Relaxed crystal structures

KFePO4 (P21/c), relaxed in r2SCAN+U:
{"group": "P2_1/c", "cell": {"a": 9.632, "b": 8.683, "c": 11.035, "beta": 116.62}, "sites": [["K", "4e", 0.0323, 0.0041, 0.3422], ["K", "4e", 0.437, 0.5262, 0.1735], ["Fe", "4e", 0.1498, 0.6278, 0.5594], ["Fe", "4e", 0.3486, 0.1526, 0.9563], ["P", "4e", 0.1946, 0.191, 0.1491], ["P", "4e", 0.3017, 0.7179, 0.371], ["O", "4e", 0.0391, 0.1073, 0.1171], ["O", "4e", 0.1699, 0.1566, 0.5768], ["O", "4e", 0.185, 0.7082, 0.7371], ["O", "4e", 0.2631, 0.7286, 0.9854], ["O", "4e", 0.2827, 0.0742, 0.0982], ["O", "4e", 0.2867, 0.5413, 0.3524], ["O", "4e", 0.29, 0.2014, 0.3041], ["O", "4e", 0.4689, 0.7336, 0.9029]]}

K2Na4Fe2O5 (P42/mnm), relaxed in r2SCAN+U:
{"group": "P4_2/mnm", "cell": {"a": 6.365, "c": 10.355}, "sites": [["K", "4f", 0.3101, 0.3101, 0], ["Na", "4d", 0, 0.5, 0.25], ["Na", "4e", 0, 0, 0.2228], ["Fe", "4g", 0.2088, 0.7912, 0], ["O", "2a", 0, 0, 0], ["O", "8j", 0.2118, 0.2118, 0.3358]]}

K4Fe4(PO4)5 (Cc), relaxed in r2SCAN+U:
{"group": "Cc", "cell": {"a": 13.765, "b": 13.725, "c": 9.572, "beta": 90.55}, "sites": [["K", "4a", 0, 0.049, 0], ["K", "4a", 0.0658, 0.3823, 0.0955], ["K", "4a", 0.1627, 0.3767, 0.59], ["K", "4a", 0.2316, 0.0507, 0.5196], ["Fe", "4a", 0.2343, 0.19, 0.845], ["Fe", "4a", 0.303, 0.3829, 0.2585], ["Fe", "4a", 0.4243, 0.1178, 0.2657], ["Fe", "4a", 0.4927, 0.3092, 0.8406], ["P", "4a", 0.0245, 0.1633, 0.6839], ["P", "4a", 0.1979, 0.1663, 0.1898], ["P", "4a", 0.2743, 0.4138, 0.9159], ["P", "4a", 0.3661, 0.2514, 0.5488], ["P", "4a", 0.4462, 0.0818, 0.9207], ["O", "4a", 0.0002, 0.2696, 0.7223], ["O", "4a", 0.0067, 0.3277, 0.3787], ["O", "4a", 0.0466, 0.1557, 0.5276], ["O", "4a", 0.1103, 0.1244, 0.7668], ["O", "4a", 0.1118, 0.1301, 0.2788], ["O", "4a", 0.1728, 0.1498, 0.0377], ["O", "4a", 0.2056, 0.3313, 0.8751], ["O", "4a", 0.2174, 0.2745, 0.2243], ["O", "4a", 0.2404, 0.4945, 0.3344], ["O", "4a", 0.2643, 0.4384, 0.0714], ["O", "4a", 0.2787, 0.2227, 0.6356], ["O", "4a", 0.2877, 0.1047, 0.2324], ["O", "4a", 0.3393, 0.3375, 0.4516], ["O", "4a", 0.3401, 0.093, 0.8795], ["O", "4a", 0.3806, 0.3901, 0.8792], ["O", "4a", 0.3996, 0.1631, 0.4611], ["O", "4a", 0.4359, 0.4028, 0.2155], ["O", "4a", 0.4528, 0.2838, 0.6427], ["O", "4a", 0.4605, 0.0622, 0.0775], ["O", "4a", 0.4917, 0.0058, 0.3423]]}

KNa2FeO3 (Pnma), relaxed in r2SCAN+U:
{"group": "Pnma", "cell": {"a": 6.525, "b": 6.216, "c": 10.149}, "sites": [["K", "4c", 0.1616, 0.25, 0.4649], ["Na", "8d", 0.0104, 0.0088, 0.7691], ["Fe", "4c", 0.1691, 0.25, 0.0106], ["O", "4a", 0, 0, 0], ["O", "4c", 0.282, 0.25, 0.1785], ["O", "4c", 0.3361, 0.25, 0.8624]]}

K2Li3FeO4 (P21/c), relaxed in r2SCAN+U:
{"group": "P2_1/c", "cell": {"a": 5.546, "b": 8.745, "c": 10.975, "beta": 111.3}, "sites": [["K", "4e", 0.2019, 0.007, 0.3605], ["K", "4e", 0.2182, 0.2257, 0.6081], ["Li", "4e", 0.1194, 0.7386, 0.7007], ["Li", "4e", 0.1256, 0.0079, 0.9286], ["Li", "4e", 0.404, 0.5349, 0.2967], ["Fe", "4e", 0.4001, 0.712, 0.563], ["O", "4e", 0.2426, 0.549, 0.6225], ["O", "4e", 0.2418, 0.1763, 0.8553], ["O", "4e", 0.265, 0.6895, 0.3791], ["O", "4e", 0.2803, 0.6063, 0.1154]]}

KLi2FeO3 (Cmcm), relaxed in r2SCAN+U:
{"group": "Cmcm", "cell": {"a": 8.655, "b": 6.469, "c": 6.027}, "sites": [["K", "4c", 0, 0.3248, 0.25], ["Li", "8e", 0.2313, 0, 0], ["Fe", "4c", 0, 0.818, 0.25], ["O", "4a", 0, 0, 0], ["O", "8g", 0.1798, 0.6621, 0.25]]}

K4Fe2O5 (P21/c), relaxed in r2SCAN+U:
{"group": "P2_1/c", "cell": {"a": 6.401, "b": 5.923, "c": 9.972, "beta": 103.51}, "sites": [["K", "4e", 0.2332, 0.1213, 0.4836], ["K", "4e", 0.4043, 0.5913, 0.6629], ["Fe", "4e", 0.0932, 0.6135, 0.3449], ["O", "2a", 0, 0, 0], ["O", "4e", 0.0996, 0.1455, 0.7301], ["O", "4e", 0.3633, 0.7341, 0.403]]}

K2LiFeO3 (Cmme), relaxed in r2SCAN+U:
{"group": "Cmme", "cell": {"a": 5.946, "b": 10.531, "c": 6.567}, "sites": [["K", "4a", 0.25, 0, 0], ["K", "4g", 0, 0.25, 0.3413], ["Li", "4b", 0.25, 0, 0.5], ["Fe", "4g", 0, 0.25, 0.8212], ["O", "4e", 0.25, 0.25, 0], ["O", "8m", 0, 0.0991, 0.6705]]}

KFeO2 (Immm), relaxed in r2SCAN+U:
{"group": "Immm", "cell": {"a": 3.157, "b": 8.33, "c": 10.102}, "sites": [["K", "4i", 0, 0, 0.1664], ["Fe", "4g", 0, 0.3427, 0], ["O", "4h", 0, 0.2844, 0.5], ["O", "4j", 0.5, 0, 0.3657]]}

K2Fe4O7 (P-31m), relaxed in r2SCAN+U:
{"group": "P-31m", "cell": {"a": 5.207, "c": 6.868}, "sites": [["K", "2c", "1/3", "2/3", 0], ["Fe", "2d", "1/3", "2/3", 0.5], ["Fe", "2e", 0, 0, 0.2699], ["O", "1a", 0, 0, 0], ["O", "6k", 0.351, 0, 0.3353]]}

K3NaFe2O8 (P-3m1), relaxed in r2SCAN+U:
{"group": "P-3m1", "cell": {"a": 5.77, "c": 7.485}, "sites": [["K", "1a", 0, 0, 0], ["K", "2d", "1/3", "2/3", 0.3407], ["Na", "1b", 0, 0, 0.5], ["Fe", "2d", "1/3", "2/3", 0.7776], ["O", "2d", "1/3", "2/3", 0.9933], ["O", "6i", 0.1798, 0.8202, 0.6971]]}
